Relaxed crystal structures

FeSe2 (Pa-3), relaxed in LDA:
{"group": "Pa-3", "cell": {"a": 5.642}, "sites": [["Fe", "4a", 0, 0, 0], ["Se", "8c", 0.3738, 0.3738, 0.3738]]}
